Relaxed structures from a DFT study of the etch step HCl(g) → Cl (on 1 Ir) + H (on 1 Ir) (HCl breaking its H-Cl bond) on bare Ir(111)

They can include metastable forms and reference structures, such as a clean host or a free molecule. Learned potentials proposed many of the starting structures, and made any amorphous part.

A slab (ClHIr64), relaxed in r2SCAN+rVV10 with the first 32 atoms held:
66
Lattice="10.8437 0 0 -5.4218 9.3909 0 0 0 22.5" pbc="T T F"
Ir 0 1.565 6
Ir 2.711 1.565 6
Ir 5.422 1.565 6
Ir 8.133 1.565 6
Ir -1.355 3.913 6
Ir 1.355 3.913 6
Ir 4.066 3.913 6
Ir 6.777 3.913 6
Ir -2.711 6.261 6
Ir 0 6.261 6
Ir 2.711 6.261 6
Ir 5.422 6.261 6
Ir -4.066 8.608 6
Ir -1.355 8.608 6
Ir 1.355 8.608 6
Ir 4.066 8.608 6
Ir 1.355 0.783 8.213
Ir 4.066 0.783 8.213
Ir 6.777 0.783 8.213
Ir 9.488 0.783 8.213
Ir 0 3.13 8.213
Ir 2.711 3.13 8.213
Ir 5.422 3.13 8.213
Ir 8.133 3.13 8.213
Ir -1.356 5.478 8.213
Ir 1.355 5.478 8.213
Ir 4.066 5.478 8.213
Ir 6.777 5.478 8.213
Ir -2.711 7.826 8.213
Ir 0 7.826 8.213
Ir 2.711 7.826 8.213
Ir 5.422 7.826 8.213
Ir 2.708 0 10.392
Ir 5.42 0.001 10.392
Ir 8.13 0.001 10.393
Ir 10.841 0.002 10.393
Ir 1.353 2.349 10.393
Ir 4.064 2.349 10.392
Ir 6.775 2.349 10.393
Ir 9.485 2.35 10.393
Ir -0.002 4.696 10.392
Ir 2.709 4.697 10.393
Ir 5.419 4.697 10.393
Ir 8.13 4.697 10.392
Ir -4.068 7.045 10.392
Ir -1.358 7.044 10.395
Ir 1.353 7.045 10.392
Ir 4.064 7.045 10.393
Ir 0.001 1.565 12.569
Ir 2.712 1.564 12.569
Ir 5.422 1.565 12.568
Ir 8.133 1.564 12.569
Ir -1.355 3.911 12.569
Ir 1.357 3.912 12.569
Ir 4.067 3.913 12.569
Ir 6.778 3.912 12.569
Ir -2.713 6.258 12.57
Ir 0.005 6.256 12.57
Ir 2.712 6.26 12.569
Ir 5.423 6.26 12.569
Ir -4.067 8.609 12.569
Ir -1.355 8.612 12.57
Ir 1.357 8.608 12.569
Ir 4.067 8.608 12.569
H -1.337 7.164 14.807
Cl -1.293 7.195 16.107
